Relaxed surfaces of Rb2Ba4TeMn5O18 (R-3m)

Miller indices refer to the conventional cell with roughly a = 5.7 Å, c = 42.2 Å. A slab's termination, or an adsorbate's site, needn't be the most stable one. Unless it was free, the lattice is the bulk crystal's, which may come from another functional.

A (01-18) slab (16 Ba, 20 Mn, 72 O, 8 Rb and 4 Te atoms, net moment 4.4 μB), relaxed in r2SCAN+U with the first 46 atoms held:
120
Lattice="5.7172 0 0 0 19.3244 0 0 0 30.36" pbc="T T F"
O 1.635 17.622 12.449
O 4.083 17.622 12.449
Ba 2.859 7.568 13.051
O 0 7.504 13.314
Rb 0 10.333 13.377
Ba 0 0.794 13.491
Mn 0 5.647 13.513
O 2.859 10.383 13.534
O 2.859 0.614 13.566
O 0 3.739 13.746
Ba 2.859 3.56 13.821
O 0 13.295 13.778
Mn 2.859 18.031 13.799
Rb 2.859 13.345 13.935
O 2.859 16.174 13.998
Ba 0 16.11 14.261
O 1.224 6.056 14.863
O 4.493 6.056 14.863
Mn 0 7.466 15.215
O 1.583 18.429 15.18
O 4.134 18.429 15.18
O 1.5 8.775 15.251
O 4.217 8.775 15.251
Mn 2.859 0.486 15.464
Te 2.859 10.148 15.464
O 1.583 1.867 15.747
O 4.134 1.867 15.747
O 1.5 11.521 15.676
O 4.217 11.521 15.676
Mn 0 12.83 15.712
O 1.224 14.24 16.064
O 4.493 14.24 16.064
Ba 0 4.186 16.666
O 2.859 4.121 16.929
Rb 2.859 6.951 16.992
Mn 2.859 2.264 17.128
O 0 7 17.149
Ba 2.859 16.735 17.106
O 0 16.556 17.181
Ba 0 0.177 17.436
O 2.859 0.357 17.361
O 2.859 9.913 17.393
Mn 0 14.649 17.414
Rb 0 9.962 17.55
O 0 12.792 17.613
Ba 2.859 12.727 17.876
O 2.856 5.761 7.613
O 4.102 15.695 7.741
O 1.567 15.751 7.738
Mn 2.857 7.311 8.203
Mn 5.711 14.841 8.302
Te 2.861 16.985 8.331
O 1.549 18.336 8.402
O 4.222 18.287 8.381
Mn 0.003 0.28 8.543
O 1.578 8.612 8.534
O 4.137 8.611 8.534
O 1.237 1.667 8.86
O 4.475 1.655 8.86
Ba 2.856 3.874 9.503
Ba 5.716 10.759 9.508
O 2.858 10.892 9.712
Rb 2.856 13.678 9.677
Mn 2.858 9.029 9.846
O 5.713 4.087 9.945
O 0 13.621 9.861
O 2.857 7.048 10.024
Mn 5.715 2.131 10.177
O 2.862 16.578 10.16
Ba 5.716 6.936 10.353
Rb 0.004 16.924 10.459
O 0.001 0.316 10.618
Ba 2.859 0.316 10.687
O 1.627 9.412 11.231
O 4.09 9.412 11.231
O 1.292 2.561 11.535
O 4.421 2.561 11.537
Mn 2.858 10.813 11.614
O 1.363 12.131 11.616
O 4.352 12.132 11.616
Mn 5.715 3.917 11.825
Te 0 13.493 11.848
O 1.355 14.883 11.971
O 4.363 14.884 11.971
O 1.27 5.3 12.145
O 4.445 5.3 12.147
Mn 2.859 16.206 12.128
O 1.624 2.635 18.489
O 4.093 2.636 18.489
O 1.309 15.011 18.752
O 4.435 14.994 18.778
Mn 2.86 4.041 18.886
O 1.35 5.395 18.899
O 4.356 5.389 18.911
Te 5.708 6.759 19.092
Mn 0.012 16.394 19.151
O 1.422 8.185 19.287
O 4.354 8.184 19.284
Mn 2.816 9.477 19.365
O 1.256 17.756 19.404
O 4.48 17.752 19.412
O 4.135 10.919 19.644
O 1.657 10.903 19.794
Ba 2.863 0.817 20.193
O 0.005 0.649 20.325
Ba 0.066 13.264 20.496
O 2.857 3.656 20.622
Rb 0.002 3.587 20.774
O 2.728 13.08 20.902
O 0.02 16.048 20.949
Mn 0.009 18.386 20.924
O 0.016 6.644 20.978
Ba 2.874 16.144 20.954
Mn 3.165 11.385 21.076
Rb 2.87 6.439 21.264
Ba 0.027 9.306 21.34
O 2.923 9.467 21.259
O 1.371 18.358 21.836
O 4.37 18.354 21.843
O 4.482 11.499 22.177
